Relaxed surfaces of Mn3Sn (P63/mmc)

Miller indices refer to the conventional cell with roughly a = 5.8 Å, c = 4.6 Å. A slab's termination, or an adsorbate's site, needn't be the most stable one. Unless it was free, the lattice is the bulk crystal's, which may come from another functional.

A (10-10) slab (24 Mn and 8 Sn atoms, net moment 0.6 μB), relaxed in r2SCAN with the first 16 atoms held:
32
Lattice="4.6206 0 0 0 5.7131 0 0 0 32.6309" pbc="T T F"
Sn 1.155 2.857 12.138
Mn 1.155 0 12.206
Mn 3.465 1.368 13.037
Mn 3.465 4.345 13.037
Mn 1.155 1.399 14.619
Mn 1.155 4.314 14.619
Mn 3.465 0 15.495
Sn 3.465 2.857 15.491
Sn 1.155 0 17.136
Mn 1.155 2.857 17.205
Mn 3.465 1.488 18.035
Mn 3.465 4.225 18.035
Mn 1.155 1.458 19.617
Mn 1.155 4.255 19.617
Sn 3.465 0 20.489
Mn 3.465 2.857 20.493
Sn 1.155 0 7.052
Mn 1.155 2.857 7.516
Mn 3.465 1.45 7.95
Mn 3.465 4.263 7.95
Mn 1.155 1.428 9.671
Mn 1.155 4.285 9.671
Mn 3.465 2.857 10.434
Sn 3.465 0 10.476
Sn 1.155 2.857 22.147
Mn 1.155 0 22.208
Mn 3.465 1.374 22.987
Mn 3.465 4.339 22.987
Mn 1.155 1.378 24.653
Mn 1.155 4.335 24.653
Mn 3.465 0 25.489
Sn 3.465 2.857 25.57

A (0001) slab (36 Mn and 12 Sn atoms), relaxed in r2SCAN with the first 16 atoms held:
48
Lattice="5.7131 0 0 0 9.9962 0 0 0 25.8315" pbc="T T F"
Mn 0 1.664 11.761
Sn 2.857 1.661 11.761
Mn 1.488 4.205 11.761
Mn 4.225 4.205 11.761
Sn 0 6.659 11.761
Mn 2.857 6.662 11.761
Mn 1.368 9.203 11.761
Mn 4.345 9.203 11.761
Mn 1.399 0.789 14.071
Mn 4.314 0.789 14.071
Sn 0 3.306 14.071
Mn 2.857 3.374 14.071
Mn 1.458 5.787 14.071
Mn 4.255 5.787 14.071
Sn 2.857 8.304 14.071
Mn 0 8.372 14.071
Sn 2.857 1.617 6.975
Mn 0 1.661 7.022
Sn 0 6.615 6.975
Mn 2.857 6.659 7.022
Mn 1.482 4.169 7.133
Mn 4.231 4.169 7.133
Mn 1.374 9.167 7.133
Mn 4.339 9.167 7.133
Mn 1.395 0.801 9.438
Mn 4.318 0.801 9.438
Mn 2.857 3.347 9.429
Mn 1.462 5.799 9.438
Mn 4.251 5.799 9.438
Mn 0 8.345 9.429
Sn 0 3.293 9.458
Sn 2.857 8.291 9.458
Mn 0 1.706 16.41
Sn 2.857 1.668 16.358
Mn 1.468 4.2 16.409
Mn 4.245 4.2 16.409
Sn 0 6.666 16.358
Mn 2.857 6.704 16.41
Mn 1.388 9.198 16.409
Mn 4.325 9.198 16.409
Mn 1.427 0.873 18.723
Mn 4.286 0.873 18.723
Mn 2.857 3.422 18.672
Mn 1.43 5.871 18.723
Mn 4.283 5.871 18.723
Mn 0 8.42 18.672
Sn 0 3.363 18.883
Sn 2.857 8.361 18.883

A (10-11) slab (48 Mn and 16 Sn atoms), relaxed in r2SCAN with the first 24 atoms held:
64
Lattice="7.3477 0 0 2.9056 10.6222 0 0 0 27.2372" pbc="T T F"
Sn 6.705 2.925 11.644
Sn 4.484 8.236 11.644
Mn 0.514 0.299 11.694
Mn 5.641 5.61 11.694
Mn 4.119 1.807 12.177
Sn 3.031 4.473 12.2
Mn 9.245 7.118 12.177
Sn 8.158 9.784 12.2
Mn 1.578 2.321 13.335
Mn 7.769 5.028 13.314
Mn 6.705 7.632 13.335
Mn 5.548 10.339 13.314
Mn 6.386 1.187 13.902
Mn 5.252 3.93 13.914
Mn 4.164 6.498 13.902
Mn 3.031 9.241 13.914
Sn 3.799 1.71 15.025
Sn 8.926 7.021 15.025
Mn 2.735 4.395 15.075
Mn 7.862 9.706 15.075
Mn 1.213 0.592 15.557
Sn 7.473 3.258 15.581
Mn 6.34 5.903 15.557
Sn 5.252 8.569 15.581
Mn 4.815 3.663 7.236
Mn 2.594 8.974 7.236
Mn 5.831 1.197 7.3
Mn 3.61 6.508 7.3
Sn 2.231 4.145 8.145
Sn 7.358 9.456 8.145
Mn 3.402 1.54 8.338
Mn 8.529 6.851 8.338
Sn 0.799 0.434 8.728
Sn 5.926 5.745 8.728
Mn 7.073 3.104 8.795
Mn 4.852 8.415 8.795
Mn 5.576 0.913 9.958
Mn 4.513 3.558 9.974
Mn 3.355 6.224 9.958
Mn 9.64 8.869 9.974
Mn 1.94 2.424 10.507
Mn 8.147 5.157 10.521
Mn 7.067 7.735 10.507
Mn 5.926 10.468 10.521
Mn 4.873 3.806 16.734
Mn 2.652 9.117 16.734
Mn 6 1.124 16.753
Mn 3.779 6.435 16.753
Mn 2.372 2.697 17.277
Mn 8.585 5.29 17.259
Mn 7.498 8.008 17.277
Mn 6.364 10.601 17.259
Sn 0.901 0.502 18.459
Mn 7.107 3.145 18.49
Sn 6.027 5.813 18.459
Mn 4.886 8.456 18.49
Mn 3.403 4.717 18.935
Mn 8.53 10.028 18.935
Sn 4.574 2.045 19.102
Sn 2.353 7.356 19.102
Mn 1.966 2.637 19.937
Mn 7.092 7.948 19.937
Mn 8.258 5.135 20.03
Mn 6.037 10.446 20.03

A (20-21) slab (60 Mn and 20 Sn atoms), relaxed in r2SCAN with the first 20 atoms held:
80
Lattice="10.8646 0 0 -3.0042 11.1147 0 0 0 23.4902" pbc="T T F"
Mn 0.839 0.307 9.795
Mn -0.663 5.864 9.795
Mn 4.259 1.232 11.51
Sn 3.524 4.016 11.541
Mn 2.757 6.789 11.51
Sn 2.022 9.573 11.541
Mn 9.723 1.21 11.555
Mn 8.956 4.077 11.571
Mn 8.22 6.767 11.555
Mn 7.454 9.635 11.571
Mn 1.559 2.008 11.916
Sn 6.991 2.005 11.914
Mn 0.776 4.847 11.888
Mn 0.057 7.566 11.916
Sn 5.489 7.562 11.914
Mn -0.726 10.404 11.888
Mn 6.271 4.802 11.98
Mn 4.769 10.36 11.98
Mn 0.329 0.169 13.696
Mn -1.173 5.727 13.696
Sn 1.919 0.65 7.064
Mn 1.309 3.43 7.106
Sn 0.417 6.207 7.064
Mn -0.194 8.987 7.106
Mn 6.745 3.352 7.214
Mn 5.243 8.909 7.214
Mn 7.388 0.795 7.276
Mn 5.886 6.353 7.276
Sn 4.026 4.149 7.362
Sn 2.524 9.707 7.362
Mn 10.11 1.438 7.469
Mn 9.469 4.134 7.53
Mn 8.608 6.995 7.469
Mn 7.967 9.691 7.53
Mn 4.686 1.371 7.556
Mn 3.184 6.929 7.556
Mn 2.782 2.287 9.345
Sn 7.447 5.113 9.332
Mn 1.994 5.17 9.335
Mn 1.28 7.845 9.345
Mn 0.492 10.728 9.335
Sn 5.945 10.67 9.332
Mn 8.204 2.347 9.351
Mn 6.702 7.904 9.351
Mn 6.185 0.316 9.692
Sn 0.064 3.058 9.747
Mn 5.479 3.078 9.704
Mn 4.683 5.873 9.692
Sn -1.438 8.616 9.747
Mn 3.977 8.635 9.704
Mn 5.793 0.182 13.743
Sn -0.411 2.948 13.707
Mn 4.291 5.739 13.743
Sn -1.913 8.505 13.707
Mn 5.035 2.993 13.767
Mn 3.532 8.551 13.767
Sn 3.055 0.936 14.101
Mn 7.708 3.774 14.119
Sn 1.553 6.494 14.101
Mn 6.205 9.332 14.119
Mn 8.479 0.944 14.16
Mn 2.338 3.736 14.177
Mn 6.977 6.501 14.16
Mn 0.836 9.294 14.177
Mn 1.082 1.991 15.945
Mn 0.354 4.673 15.945
Mn 5.723 4.65 15.895
Mn -0.42 7.549 15.945
Mn -1.148 10.23 15.945
Mn 4.22 10.208 15.895
Sn 6.473 1.87 16.058
Sn 4.971 7.427 16.058
Mn 3.741 2.605 16.313
Mn 9.22 2.587 16.346
Mn 3.048 5.384 16.29
Mn 7.717 8.145 16.346
Mn 2.239 8.162 16.313
Mn 1.545 10.941 16.29
Sn 8.592 5.414 16.402
Sn 7.09 10.971 16.402

A (21-30) slab (36 Mn and 12 Sn atoms, net moment 0.1 μB), relaxed in r2SCAN with the first 22 atoms held:
48
Lattice="4.6206 0 0 0 15.1816 0 0 0 26.6968" pbc="T T F"
Mn 3.465 2.651 10.902
Sn 1.155 11.864 11.126
Mn 1.155 4.228 11.177
Mn 3.465 7.504 11.771
Sn 3.465 15.097 11.769
Mn 1.155 9.133 12.033
Mn 1.155 1.587 12.072
Mn 3.465 4.711 12.704
Mn 3.465 12.392 12.783
Sn 1.155 6.423 13.007
Mn 1.155 13.969 13.058
Sn 3.465 9.656 13.65
Mn 3.465 2.063 13.652
Mn 1.155 3.692 13.914
Mn 1.155 11.327 13.953
Mn 3.465 14.452 14.585
Mn 3.465 6.951 14.663
Sn 1.155 0.982 14.888
Mn 1.155 8.528 14.939
Sn 3.465 4.215 15.53
Mn 3.465 11.804 15.533
Mn 1.155 13.433 15.795
Mn 3.465 13.405 7.179
Mn 1.155 14.83 7.664
Sn 3.465 10.674 7.883
Mn 1.155 12.33 8.316
Mn 3.465 0.433 8.91
Mn 3.465 8.08 9.077
Sn 1.155 2.1 9.188
Mn 1.155 9.566 9.253
Sn 3.465 5.359 9.81
Mn 3.465 12.911 9.903
Mn 1.155 7.024 10.201
Mn 1.155 14.537 10.238
Mn 3.465 10.2 10.786
Mn 1.155 5.832 15.834
Mn 3.465 9.107 16.449
Mn 3.465 1.589 16.455
Mn 1.155 3.122 16.835
Sn 1.155 10.754 16.814
Sn 3.465 13.989 17.432
Mn 3.465 6.385 17.455
Mn 1.155 7.968 17.574
Mn 1.155 0.478 17.74
Mn 3.465 3.734 18.341
Sn 1.155 5.383 18.743
Mn 3.465 1.038 19.205
Mn 1.155 2.6 19.467

A (11-20) slab (24 Mn and 8 Sn atoms), relaxed in r2SCAN:
32
Lattice="4.6206 0 0 0 9.9962 0 0 0 25.6473" pbc="T T F"
Mn 3.465 0.813 7.262
Mn 1.155 9.259 7.325
Sn 3.465 3.359 8.4
Sn 1.155 6.72 8.456
Mn 3.465 8.315 8.545
Mn 1.155 1.636 8.577
Mn 1.155 4.254 9.922
Mn 3.465 5.842 9.893
Mn 3.465 0.83 9.98
Mn 1.155 9.193 10.06
Mn 3.465 3.328 11.299
Sn 1.155 1.685 11.441
Mn 1.155 6.652 11.355
Sn 3.465 8.357 11.455
Mn 1.155 4.211 12.727
Mn 3.465 5.775 12.674
Mn 1.155 9.21 12.921
Mn 3.465 0.777 12.974
Sn 3.465 3.358 14.193
Sn 1.155 6.683 14.206
Mn 1.155 1.653 14.293
Mn 3.465 8.326 14.348
Mn 1.155 4.194 15.588
Mn 3.465 5.828 15.667
Mn 1.155 9.252 15.726
Mn 3.465 0.844 15.755
Mn 3.465 3.317 17.103
Mn 1.155 6.634 17.071
Sn 1.155 1.721 17.192
Sn 3.465 8.357 17.248
Mn 1.155 4.26 18.322
Mn 3.465 5.81 18.385

A (30-32) slab (48 Mn and 16 Sn atoms, net moment 0.3 μB), relaxed in r2SCAN with the first 26 atoms held:
64
Lattice="5.7131 0 0 0 17.0901 0 0 0 25.0222" pbc="T T F"
Sn 0 10.679 10.482
Sn 2.857 13.515 10.465
Mn 0 13.555 10.52
Mn 1.458 8.295 11.126
Mn 4.255 8.295 11.126
Mn 1.488 5.496 11.194
Mn 4.225 5.496 11.194
Mn 0 0.262 11.836
Sn 2.857 0.26 11.833
Sn 0 3.096 11.816
Mn 2.857 3.136 11.871
Mn 1.368 12.167 12.545
Mn 4.345 12.167 12.545
Mn 1.399 14.966 12.477
Mn 4.314 14.966 12.477
Sn 0 6.931 13.184
Mn 2.857 6.933 13.187
Mn 0 9.807 13.223
Sn 2.857 9.767 13.167
Mn 1.458 4.547 13.828
Mn 4.255 4.547 13.828
Mn 1.488 1.748 13.897
Mn 4.225 1.748 13.897
Mn 0 13.604 14.539
Sn 2.857 13.602 14.536
Sn 0 16.438 14.519
Mn 1.34 2.553 7.207
Mn 4.373 2.553 7.207
Sn 2.857 0.205 7.623
Sn 0 14.391 7.669
Mn 2.857 14.485 7.716
Mn 0 0.217 7.865
Mn 1.454 12.092 8.394
Mn 4.259 12.092 8.394
Mn 1.465 9.261 8.496
Mn 4.248 9.261 8.496
Sn 0 6.888 8.932
Sn 2.857 4.049 9.041
Mn 0 4.109 9.061
Mn 2.857 6.948 9.234
Mn 1.404 1.652 9.824
Mn 4.309 1.652 9.824
Mn 1.366 15.894 9.795
Mn 4.348 15.894 9.795
Mn 2.857 10.692 10.464
Mn 2.857 16.475 14.602
Mn 1.373 8.409 15.178
Mn 4.34 8.409 15.178
Mn 1.392 11.24 15.191
Mn 4.321 11.24 15.191
Mn 2.857 3.152 15.921
Mn 0 6.015 15.94
Sn 0 3.189 16.012
Sn 2.857 5.976 15.95
Mn 1.494 0.808 16.561
Mn 4.219 0.808 16.561
Mn 1.453 15.048 16.588
Mn 4.26 15.048 16.588
Mn 0 9.906 17.248
Sn 2.857 9.866 17.303
Mn 2.857 12.695 17.252
Sn 0 12.739 17.359
Mn 1.342 7.541 17.798
Mn 4.372 7.541 17.798

A (30-32) slab (48 Mn and 16 Sn atoms, net moment 1.2 μB), relaxed in r2SCAN with the first 28 atoms held:
64
Lattice="5.7131 0 0 0 17.0901 0 0 0 26.3735" pbc="T T F"
Mn 1.399 5.371 11.126
Mn 4.314 5.371 11.126
Mn 1.368 2.572 11.194
Mn 4.345 2.572 11.194
Sn 2.857 0.172 11.816
Sn 0 14.426 11.833
Mn 2.857 14.428 11.836
Mn 0 0.212 11.871
Mn 1.488 9.243 12.545
Mn 4.225 9.243 12.545
Mn 1.458 12.042 12.477
Mn 4.255 12.042 12.477
Mn 0 4.01 13.187
Sn 2.857 4.007 13.184
Sn 0 6.844 13.167
Mn 2.857 6.883 13.223
Mn 1.399 1.623 13.828
Mn 4.314 1.623 13.828
Mn 1.368 15.915 13.897
Mn 4.345 15.915 13.897
Sn 0 10.679 14.536
Mn 2.857 10.681 14.539
Sn 2.857 13.515 14.519
Mn 0 13.555 14.574
Mn 1.488 5.496 15.248
Mn 4.225 5.496 15.248
Mn 1.458 8.295 15.18
Mn 4.255 8.295 15.18
Mn 1.497 16.704 7.202
Mn 4.216 16.704 7.202
Sn 0 14.304 7.734
Mn 2.857 14.535 8.085
Mn 1.343 6.318 8.532
Mn 4.37 6.318 8.532
Sn 2.857 3.944 8.936
Sn 0 1.136 9.033
Mn 2.857 1.159 9.054
Mn 0 4.017 9.207
Mn 1.475 12.97 9.818
Mn 4.238 12.97 9.818
Mn 1.431 15.854 9.859
Mn 4.282 15.854 9.859
Sn 0 10.604 10.328
Mn 0 7.835 10.413
Sn 2.857 7.785 10.397
Mn 2.857 10.684 10.576
Mn 0 0.249 15.92
Mn 2.857 3.098 15.946
Sn 2.857 0.271 15.982
Sn 0 3.061 15.956
Mn 1.374 12.129 16.51
Mn 4.34 12.129 16.51
Mn 1.373 14.974 16.561
Mn 4.34 14.974 16.561
Mn 2.857 6.928 17.266
Sn 2.857 9.731 17.31
Mn 0 9.769 17.291
Sn 0 6.957 17.356
Mn 1.509 4.597 17.839
Mn 4.204 4.597 17.839
Mn 0 13.641 18.606
Sn 2.857 13.652 18.673
Mn 1.353 11.286 19.155
Mn 4.36 11.286 19.155

A (11-21) slab (60 Mn and 20 Sn atoms), relaxed in r2SCAN:
80
Lattice="9.9962 0 0 0 10.8646 0 0 0 26.5305" pbc="T T F"
Sn 3.338 1.07 7.127
Mn 4.113 3.762 7.244
Mn 3.745 6.554 7.267
Mn 4.023 9.271 7.341
Mn 0.893 0.159 8.339
Sn 6.659 3.045 8.321
Sn 1.58 8.288 8.278
Mn 6.476 8.383 8.323
Mn 5.766 0.27 8.401
Mn 1.697 2.854 8.423
Mn 5.859 5.653 8.446
Mn 0.77 5.53 8.502
Mn 9.183 2.236 9.398
Sn 8.315 10.34 9.41
Mn 9.128 7.594 9.533
Mn 8.386 4.912 9.612
Mn 4.144 7.687 9.649
Mn 3.353 10.376 9.644
Mn 4.226 2.176 9.72
Sn 3.31 4.934 9.667
Mn 6.714 1.453 10.805
Mn 0.817 4.121 10.822
Mn 1.669 6.868 10.832
Sn 6.651 6.894 10.814
Mn 0.783 9.527 10.833
Mn 5.795 9.652 10.801
Sn 1.642 1.422 10.871
Mn 5.803 4.155 10.896
Mn 9.219 6.165 11.942
Mn 4.216 0.725 12.022
Sn 8.321 3.406 12.032
Mn 8.374 8.872 11.968
Mn 9.189 0.647 12.059
Mn 3.375 3.396 12.064
Mn 4.215 6.104 12.144
Sn 3.305 8.844 12.099
Mn 5.788 2.688 13.224
Mn 0.792 8.094 13.245
Mn 0.79 2.632 13.306
Sn 1.666 5.369 13.261
Mn 6.665 5.384 13.26
Mn 5.79 8.091 13.285
Mn 1.666 10.8 13.27
Sn 6.664 10.815 13.269
Sn 8.303 7.34 14.432
Mn 9.213 10.08 14.386
Sn 3.323 1.914 14.498
Mn 8.372 1.924 14.466
Mn 9.214 4.594 14.508
Mn 4.191 4.673 14.472
Mn 3.376 7.313 14.562
Mn 4.22 10.019 14.589
Mn 0.804 1.164 15.635
Mn 5.814 1.199 15.708
Mn 1.716 3.866 15.725
Sn 6.64 3.898 15.66
Mn 0.797 6.532 15.729
Mn 5.781 6.658 15.698
Sn 1.652 9.29 15.717
Mn 6.666 9.316 15.699
Mn 9.223 3.143 16.81
Mn 3.386 0.408 16.917
Sn 8.307 0.385 16.863
Mn 8.35 5.808 16.887
Mn 9.141 8.496 16.882
Mn 4.128 8.59 16.998
Mn 4.184 3.084 17.132
Sn 3.316 5.844 17.121
Mn 5.766 10.656 18.028
Mn 6.695 2.466 18.107
Mn 0.767 5.049 18.129
Mn 0.86 10.53 18.084
Sn 1.661 2.274 18.209
Mn 5.89 5.161 18.191
Mn 1.476 7.801 18.207
Sn 6.577 7.896 18.253
Mn 9.02 6.911 19.189
Mn 9.11 1.556 19.287
Mn 8.743 9.629 19.263
Sn 8.336 4.248 19.404

A (21-32) slab (48 Mn and 16 Sn atoms, net moment 0.3 μB), relaxed in r2SCAN with the first 24 atoms held:
64
Lattice="7.3477 0 0 -1.5364 12.3106 0 0 0 25.9188" pbc="T T F"
Sn 1.495 5.17 10.782
Mn 4.4 11.381 10.822
Mn 0.042 2.789 11.283
Sn 2.947 8.941 11.28
Mn 4.849 1.543 11.516
Mn 0.361 7.72 11.486
Mn 6.232 5.398 12.006
Mn 1.883 11.509 12.067
Sn -0.726 10.277 12.241
Mn 3.716 4.177 12.281
Sn 2.263 1.737 12.739
Mn 5.169 7.896 12.741
Mn 7.024 0.516 12.944
Mn 2.628 6.65 12.974
Mn 1.199 4.306 13.525
Mn 4.011 10.505 13.464
Sn 5.937 3.073 13.699
Mn 1.495 9.284 13.739
Mn 4.484 0.692 14.2
Sn 0.042 6.844 14.198
Mn 4.803 5.623 14.403
Mn 0.407 11.756 14.433
Mn 3.327 3.301 14.923
Mn -1.022 9.412 14.984
Mn 1.027 10.933 7.251
Mn 3.656 2.393 7.629
Mn -0.46 8.537 7.742
Sn 4.38 7.322 7.782
Mn 1.388 1.194 8.044
Sn 5.792 11.086 8.214
Mn 3.014 5.016 8.403
Mn 0.567 3.612 8.556
Mn 3.345 9.829 8.592
Mn 1.802 7.465 9
Mn 6.323 1.29 9.146
Sn 3.73 0.095 9.293
Mn -0.75 6.36 9.352
Sn 5.236 3.828 9.681
Mn 0.763 9.983 9.795
Mn 2.614 2.69 10.11
Mn 5.521 8.802 10.095
Mn 1.108 0.253 10.562
Mn 4.117 6.39 10.583
Sn 3.747 8.177 15.146
Mn 0.812 2.08 15.182
Sn 5.184 11.927 15.633
Mn 2.256 5.791 15.699
Mn 2.574 10.742 15.837
Mn -0.31 4.569 15.88
Mn 1.158 8.329 16.323
Mn 5.581 2.158 16.407
Sn 3.024 0.984 16.699
Mn 5.916 7.161 16.695
Sn 4.516 4.725 17.179
Mn 0.036 10.894 17.164
Mn 1.854 3.522 17.334
Mn 4.841 9.701 17.39
Mn 0.429 1.116 17.778
Mn 3.355 7.227 17.883
Mn 3.75 12.302 18.087
Sn 0.725 6.01 18.167
Mn 6.706 3.529 18.518
Mn -0.291 8.628 18.64
Sn 2.306 9.846 18.581
